Relaxed structures from a DFT study of As on Ge's site next to B on Ge's site in Ge (Fd-3m)

They can include metastable forms and reference structures, such as a clean host or a free molecule. Learned potentials proposed many of the starting structures, and made any amorphous part.

A periodic cell (AsBGe254), relaxed in HSE06:
256
Lattice="-11.372 11.372 11.372 11.372 -11.372 11.372 11.372 11.372 -11.372" pbc="T T T"
Ge 9.948 12.792 -9.948
Ge 14.214 8.527 -8.527
Ge 11.37 11.37 -8.526
Ge 8.516 14.189 -8.517
Ge 12.789 7.109 -7.105
Ge 9.938 9.953 -7.109
Ge 8.524 5.692 -5.688
Ge 14.213 5.683 -5.684
Ge 11.365 8.531 -5.688
Ge 8.492 11.377 -5.719
Ge 7.108 4.267 -4.265
Ge 12.798 4.265 -4.254
Ge 9.948 7.108 -4.265
Ge 12.789 9.949 -4.265
Ge 7.101 9.953 -4.273
Ge 9.926 12.791 -4.285
Ge 7.103 15.632 -4.266
Ge 15.631 7.084 -4.241
Ge 5.684 5.702 -2.859
Ge 11.358 11.373 -2.855
Ge 2.843 2.844 -2.843
Ge 8.529 2.844 -2.841
Ge 19.869 2.854 -2.811
Ge 11.368 5.684 -2.841
Ge 17.069 5.655 -2.811
Ge 8.524 8.532 -2.848
Ge 14.213 8.527 -2.839
Ge 5.682 11.375 -2.848
Ge 1.423 1.42 -1.421
Ge 7.109 1.42 -1.42
Ge 12.844 1.4 -1.352
Ge 18.442 1.404 -1.385
Ge 15.618 4.228 -1.384
Ge 4.266 4.273 -1.429
Ge 9.952 4.26 -1.417
Ge 1.421 7.107 -1.423
Ge 7.108 7.109 -1.423
Ge 12.798 7.098 -1.422
Ge 9.95 9.946 -1.424
Ge 4.264 9.951 -1.423
Ge 1.421 12.794 -1.423
Ge 7.106 12.792 -1.423
Ge 4.262 15.636 -1.423
Ge 8.534 0.003 0.004
Ge 19.888 -0.012 0.026
Ge 0.001 2.839 0.004
Ge 5.686 2.846 -0.003
Ge 11.382 2.844 -0.001
Ge 2.843 5.686 -0.001
Ge 8.529 5.684 -0.001
Ge 14.203 5.673 0.026
Ge 5.685 8.529 -0.001
Ge 11.375 8.522 0.001
Ge 2.837 11.367 -0.001
Ge 8.529 11.369 -0.001
Ge -0.001 14.215 -0.001
Ge 5.688 14.218 0
Ge 2.84 17.059 -0.001
Ge 14.394 0.179 0.168
As 16.904 2.689 0.154
Ge 1.42 -1.422 1.422
Ge 7.109 -1.421 1.422
Ge 12.861 -1.353 1.414
Ge 18.41 -1.37 1.443
Ge 4.265 1.421 1.423
Ge 9.961 1.42 1.423
B 15.643 1.429 1.414
Ge 12.844 4.195 1.443
Ge 18.442 4.228 1.44
Ge 1.422 4.264 1.423
Ge 7.108 4.264 1.424
Ge 4.265 7.107 1.422
Ge 9.97 7.084 1.424
Ge 15.634 7.106 1.424
Ge 1.412 9.941 1.422
Ge 7.114 9.942 1.422
Ge -1.422 12.794 1.423
Ge 4.263 12.793 1.421
Ge 1.413 15.644 1.422
Ge 16.89 0.179 2.664
Ge 14.393 2.675 2.664
Ge 8.533 -2.84 2.844
Ge 14.214 -2.827 2.844
Ge 19.864 -2.81 2.838
Ge 5.686 -0.005 2.848
Ge 11.387 0 2.844
Ge 2.844 2.845 2.848
Ge 8.533 2.84 2.841
Ge 11.405 5.649 2.839
Ge -0.002 5.683 2.845
Ge 5.686 5.687 2.846
Ge -2.847 8.527 2.845
Ge 2.841 8.527 2.844
Ge 8.54 8.516 2.843
Ge 14.212 8.527 2.846
Ge -0.003 11.37 2.844
Ge 5.687 11.368 2.842
Ge 11.369 11.371 2.845
Ge -2.843 14.216 2.846
Ge 2.838 14.217 2.842
Ge -0.014 17.07 2.843
Ge 17.031 5.673 2.855
Ge 15.644 -1.353 4.196
Ge 12.861 1.429 4.196
Ge 18.41 1.401 4.214
Ge 15.615 4.196 4.214
Ge 7.108 -4.265 4.265
Ge 12.797 -4.258 4.261
Ge 18.473 -4.256 4.262
Ge 4.264 -1.431 4.274
Ge 9.956 -1.418 4.261
Ge 1.42 1.421 4.265
Ge 7.109 1.422 4.264
Ge -1.432 4.265 4.26
Ge 4.263 4.272 4.273
Ge 9.958 4.259 4.262
Ge 1.419 7.109 4.269
Ge 7.11 7.108 4.27
Ge 12.795 7.096 4.263
Ge -1.421 9.949 4.269
Ge 9.951 9.947 4.267
Ge 4.263 9.95 4.266
Ge -4.258 12.793 4.273
Ge 1.42 12.793 4.266
Ge 7.106 12.792 4.263
Ge -1.422 15.639 4.27
Ge 4.263 15.636 4.263
Ge 17.049 -2.799 5.642
Ge 11.415 2.834 5.643
Ge 8.529 -5.685 5.688
Ge 14.214 -5.681 5.683
Ge 5.687 -2.858 5.702
Ge 11.373 -2.842 5.685
Ge 2.842 -0.002 5.688
Ge 8.533 -0.001 5.683
Ge 14.214 0 5.67
Ge -0.008 2.842 5.683
Ge 5.687 2.843 5.687
Ge 17.058 2.844 5.676
Ge 14.219 5.649 5.653
Ge -2.845 5.684 5.69
Ge 2.843 5.698 5.7
Ge 8.534 5.682 5.684
Ge 0.002 8.531 5.693
Ge 5.685 8.532 5.693
Ge 11.374 8.522 5.684
Ge -2.832 11.373 5.7
Ge 2.84 11.37 5.688
Ge 8.525 11.37 5.688
Ge -5.687 14.217 5.687
Ge 0.003 14.214 5.693
Ge 5.681 14.211 5.685
Ge 12.793 -7.106 7.108
Ge 9.951 -4.263 7.107
Ge 15.638 -4.238 7.082
Ge 7.108 -1.421 7.108
Ge 12.797 -1.418 7.101
Ge 4.263 1.422 7.108
Ge 9.976 1.423 7.082
Ge 15.635 1.42 7.097
Ge 1.416 4.267 7.107
Ge 7.109 4.265 7.107
Ge 12.795 4.259 7.099
Ge -1.422 7.108 7.109
Ge 4.262 7.128 7.131
Ge 9.95 7.106 7.107
Ge 15.634 7.084 7.087
Ge -4.262 9.946 7.108
Ge 12.791 9.947 7.107
Ge 1.423 9.953 7.119
Ge 7.107 9.956 7.118
Ge -7.107 12.793 7.108
Ge -1.402 12.791 7.131
Ge 4.262 12.792 7.11
Ge 9.927 12.789 7.131
Ge 7.103 15.633 7.105
Ge 11.37 -5.685 8.529
Ge 8.529 -2.844 8.529
Ge 14.214 -2.84 8.524
Ge 5.686 0.001 8.529
Ge 11.374 -0.001 8.524
Ge -2.845 2.844 8.528
Ge 2.84 2.844 8.528
Ge 8.544 2.841 8.514
Ge 14.217 2.84 8.524
Ge -5.686 5.685 8.528
Ge 0.002 5.692 8.534
Ge 5.686 5.687 8.531
Ge 11.374 5.682 8.524
Ge -2.838 8.532 8.534
Ge 8.527 8.525 8.531
Ge 14.215 8.516 8.517
Ge -5.686 11.369 8.528
Ge 5.66 11.36 8.542
Ge 11.37 11.37 8.533
Ge 2.831 14.189 8.542
Ge 2.847 8.562 8.566
Ge 0.033 11.377 8.566
Ge 9.949 -1.421 9.949
Ge 1.412 1.421 9.944
Ge 7.115 1.424 9.943
Ge 9.951 4.265 9.949
Ge 12.788 7.108 9.948
Ge -7.109 9.942 9.944
Ge 9.953 -7.111 9.954
Ge 7.103 -4.261 9.955
Ge 4.263 -1.42 9.951
Ge -1.421 4.267 9.95
Ge 4.262 4.266 9.952
Ge -4.263 7.109 9.95
Ge 1.424 7.116 9.957
Ge 7.103 7.109 9.955
Ge -1.413 9.953 9.957
Ge 4.243 10.002 10.02
Ge 9.94 9.956 9.95
Ge 8.497 -5.717 11.361
Ge 11.356 -2.858 11.371
Ge 5.681 -2.842 11.376
Ge 2.838 0.002 11.37
Ge 8.529 0.001 11.371
Ge -0.001 2.845 11.372
Ge 5.688 2.844 11.369
Ge -2.828 5.702 11.374
Ge 2.845 5.691 11.376
Ge 8.527 5.687 11.371
Ge -5.685 8.529 11.372
Ge 5.686 8.539 11.371
Ge 11.364 8.532 11.373
Ge 0.043 8.573 11.381
Ge -8.528 11.368 11.37
Ge 9.927 -4.288 12.798
Ge 1.42 -1.423 12.794
Ge 7.106 -1.42 12.795
Ge -1.422 1.421 12.793
Ge 4.263 1.423 12.795
Ge -4.257 4.273 12.791
Ge 1.421 4.267 12.794
Ge 7.106 4.266 12.796
Ge -7.109 7.108 12.793
Ge -1.396 7.134 12.792
Ge 4.263 7.119 12.795
Ge 9.926 7.128 12.796
Ge 5.687 0.002 14.22
Ge -2.843 2.844 14.215
Ge 2.837 2.844 14.22
Ge -5.686 5.686 14.215
Ge 0.002 5.691 14.216
Ge 5.682 5.691 14.213
Ge 7.107 -4.274 15.632
Ge 4.263 -1.423 15.637
Ge 1.412 1.422 15.646
Ge -1.423 4.266 15.637
Ge 4.264 4.267 15.636
Ge 5.685 -2.85 17.055
Ge 2.841 -0.001 17.06
Ge -0.016 2.844 17.074

A periodic cell (AsBGe254), relaxed in r2SCAN:
256
Lattice="-11.352 11.352 11.352 11.352 -11.352 11.352 11.352 11.352 -11.352" pbc="T T T"
Ge 12.769 9.932 -9.932
Ge 9.93 12.769 -9.93
Ge 14.188 8.512 -8.512
Ge 11.349 11.349 -8.511
Ge 8.501 14.165 -8.501
Ge 12.766 7.096 -7.093
Ge 9.92 9.935 -7.096
Ge 8.508 5.681 -5.678
Ge 14.187 5.672 -5.674
Ge 11.344 8.516 -5.678
Ge 8.477 11.356 -5.708
Ge 7.094 4.259 -4.257
Ge 9.93 7.095 -4.257
Ge 7.088 9.935 -4.265
Ge 12.766 9.931 -4.257
Ge 9.909 12.768 -4.276
Ge 7.09 15.604 -4.258
Ge 12.774 4.257 -4.247
Ge 15.603 7.073 -4.234
Ge 5.673 5.691 -2.853
Ge 2.837 2.839 -2.837
Ge 8.514 2.838 -2.836
Ge 19.835 2.849 -2.807
Ge 17.038 5.646 -2.807
Ge 11.347 5.674 -2.836
Ge 8.508 8.516 -2.843
Ge 14.187 8.512 -2.834
Ge 5.671 11.354 -2.842
Ge 11.337 11.352 -2.849
Ge 5.675 17.026 -2.838
Ge 1.419 1.418 -1.418
Ge 7.095 1.417 -1.418
Ge 12.82 1.398 -1.351
Ge 18.413 1.399 -1.385
Ge 15.588 4.224 -1.385
Ge 4.258 4.265 -1.426
Ge 9.933 4.253 -1.414
Ge 1.418 7.094 -1.42
Ge 7.094 7.096 -1.421
Ge 12.774 7.086 -1.419
Ge 4.256 9.933 -1.42
Ge 9.932 9.928 -1.421
Ge 1.418 12.771 -1.42
Ge 7.093 12.769 -1.42
Ge 4.254 15.608 -1.42
Ge 8.518 0.002 0.004
Ge 19.853 -0.012 0.026
Ge 0 2.834 0.005
Ge 5.675 2.841 -0.002
Ge 11.361 2.839 0
Ge 2.837 5.676 0
Ge 8.514 5.674 0
Ge 14.176 5.664 0.026
Ge 5.675 8.513 -0.001
Ge 11.354 8.507 0.002
Ge 2.832 11.347 0
Ge 8.513 11.349 0
Ge 5.678 14.193 0
Ge 2.834 17.029 0
Ge 14.363 0.175 0.166
As 16.873 2.685 0.154
Ge 7.096 -1.419 1.42
Ge 12.836 -1.353 1.412
Ge 18.378 -1.369 1.44
Ge 4.257 1.418 1.421
Ge 9.943 1.418 1.421
B 15.61 1.421 1.417
Ge 12.82 4.189 1.44
Ge 18.413 4.224 1.44
Ge 1.419 4.256 1.421
Ge 7.095 4.256 1.422
Ge 4.256 7.095 1.42
Ge 9.952 7.071 1.422
Ge 15.606 7.093 1.422
Ge 1.409 9.924 1.42
Ge 7.101 9.924 1.42
Ge 12.769 9.932 1.42
Ge -1.42 12.771 1.42
Ge 4.255 12.77 1.419
Ge 9.931 12.77 1.419
Ge 1.409 15.616 1.42
Ge 16.861 0.174 2.664
Ge 14.364 2.672 2.664
Ge 8.517 -2.836 2.839
Ge 14.188 -2.823 2.839
Ge 19.829 -2.806 2.834
Ge 5.675 -0.005 2.843
Ge 11.366 -0.001 2.839
Ge 2.838 2.84 2.843
Ge 8.518 2.834 2.836
Ge 11.383 5.64 2.834
Ge -0.003 5.672 2.841
Ge 5.675 5.677 2.841
Ge -2.843 8.512 2.841
Ge 2.835 8.512 2.839
Ge 8.525 8.5 2.838
Ge 14.186 8.512 2.841
Ge 5.676 11.347 2.837
Ge -0.003 11.35 2.839
Ge 11.349 11.351 2.84
Ge -2.838 14.19 2.841
Ge 2.832 14.191 2.837
Ge -0.015 17.039 2.838
Ge 17.002 5.664 2.851
Ge 15.615 -1.353 4.192
Ge 12.836 1.426 4.192
Ge 18.378 1.398 4.207
Ge 15.587 4.189 4.208
Ge 7.095 -4.258 4.257
Ge 12.773 -4.251 4.254
Ge 18.44 -4.249 4.255
Ge 4.255 -1.428 4.267
Ge 9.938 -1.416 4.254
Ge 1.417 1.418 4.258
Ge 7.096 1.419 4.257
Ge -1.429 4.257 4.253
Ge 4.255 4.264 4.266
Ge 9.94 4.251 4.255
Ge 1.416 7.096 4.261
Ge 7.096 7.095 4.262
Ge 12.772 7.083 4.255
Ge -1.419 9.931 4.262
Ge 4.255 9.932 4.259
Ge 9.933 9.929 4.26
Ge -4.251 12.77 4.266
Ge 1.417 12.77 4.259
Ge 7.093 12.769 4.256
Ge -1.42 15.611 4.262
Ge 4.254 15.608 4.256
Ge 17.018 -2.796 5.634
Ge 11.393 2.83 5.634
Ge 14.193 5.64 5.644
Ge 8.513 -5.675 5.678
Ge 14.188 -5.672 5.674
Ge 5.676 -2.853 5.691
Ge 11.352 -2.837 5.675
Ge 2.836 -0.002 5.679
Ge 8.517 -0.001 5.674
Ge 14.188 -0.001 5.661
Ge -0.008 2.837 5.674
Ge 5.676 2.838 5.677
Ge 17.028 2.839 5.667
Ge -2.841 5.674 5.681
Ge 2.837 5.688 5.69
Ge 8.518 5.671 5.674
Ge 0.001 8.516 5.683
Ge 5.674 8.517 5.683
Ge 11.353 8.507 5.674
Ge 2.834 11.349 5.678
Ge 8.509 11.35 5.678
Ge -2.828 11.352 5.69
Ge -5.677 14.191 5.677
Ge 0.002 14.189 5.683
Ge 5.671 14.186 5.675
Ge 12.77 -7.094 7.096
Ge 9.933 -4.256 7.094
Ge 15.609 -4.232 7.07
Ge 7.095 -1.419 7.096
Ge 12.773 -1.416 7.09
Ge 4.255 1.419 7.096
Ge 9.957 1.42 7.07
Ge 15.607 1.418 7.085
Ge 1.413 4.259 7.096
Ge 7.096 4.257 7.095
Ge 12.773 4.251 7.087
Ge -1.42 7.095 7.097
Ge 4.254 7.115 7.119
Ge 9.932 7.093 7.095
Ge 15.606 7.072 7.076
Ge -4.256 9.928 7.096
Ge 1.42 9.935 7.107
Ge 7.094 9.937 7.105
Ge 12.768 9.929 7.094
Ge -7.096 12.77 7.096
Ge -1.4 12.768 7.119
Ge 4.254 12.769 7.097
Ge 9.909 12.766 7.118
Ge 7.09 15.605 7.092
Ge 11.35 -5.675 8.514
Ge 8.513 -2.839 8.514
Ge 14.188 -2.835 8.51
Ge 5.676 0 8.514
Ge 11.353 -0.001 8.51
Ge -2.841 2.839 8.514
Ge 2.834 2.839 8.514
Ge 8.528 2.836 8.499
Ge 14.191 2.834 8.51
Ge 0.001 5.681 8.519
Ge 5.675 5.677 8.516
Ge 11.353 5.671 8.509
Ge -2.834 8.516 8.519
Ge 8.511 8.51 8.516
Ge 14.189 8.501 8.503
Ge -5.676 11.349 8.513
Ge 5.65 11.34 8.527
Ge 11.349 11.35 8.518
Ge 2.824 14.165 8.527
Ge 2.842 8.546 8.551
Ge 0.031 11.356 8.551
Ge 9.935 -7.098 9.937
Ge 7.09 -4.254 9.937
Ge 4.254 -1.418 9.934
Ge 9.931 -1.419 9.932
Ge 1.41 1.418 9.927
Ge 7.102 1.421 9.926
Ge -1.419 4.259 9.933
Ge 4.254 4.258 9.934
Ge 9.933 4.257 9.932
Ge -4.256 7.096 9.933
Ge 1.42 7.103 9.939
Ge 7.09 7.096 9.938
Ge 12.765 7.095 9.931
Ge -7.097 9.925 9.927
Ge -1.412 9.935 9.939
Ge 9.923 9.937 9.933
Ge 4.235 9.983 10.001
Ge 8.483 -5.706 11.341
Ge 5.678 2.838 11.35
Ge 11.336 -2.853 11.351
Ge 5.671 -2.837 11.357
Ge 2.832 0.001 11.351
Ge 8.513 0.001 11.352
Ge -0.002 2.839 11.353
Ge 11.35 2.838 11.351
Ge -2.824 5.691 11.354
Ge 2.839 5.681 11.356
Ge 8.511 5.677 11.352
Ge -5.676 8.513 11.353
Ge 5.676 8.524 11.352
Ge 11.344 8.517 11.354
Ge 0.041 8.556 11.361
Ge -8.514 11.347 11.351
Ge 9.909 -4.28 12.777
Ge 7.093 -1.418 12.773
Ge 4.255 1.42 12.773
Ge -4.25 4.265 12.77
Ge 1.418 4.259 12.772
Ge 7.093 4.258 12.773
Ge -7.097 7.095 12.771
Ge -1.395 7.12 12.77
Ge 4.255 7.106 12.773
Ge 9.909 7.115 12.774
Ge 5.676 0.001 14.195
Ge -2.839 2.839 14.19
Ge 2.832 2.839 14.195
Ge -5.676 5.676 14.19
Ge 0.001 5.68 14.191
Ge 5.671 5.681 14.188
Ge 7.094 -4.266 15.605
Ge 4.255 -1.42 15.61
Ge 1.409 1.419 15.618
Ge -1.421 4.258 15.609
Ge 4.256 4.259 15.609
Ge 5.674 -2.845 17.026
Ge 2.835 -0.001 17.031
Ge -0.016 2.839 17.043
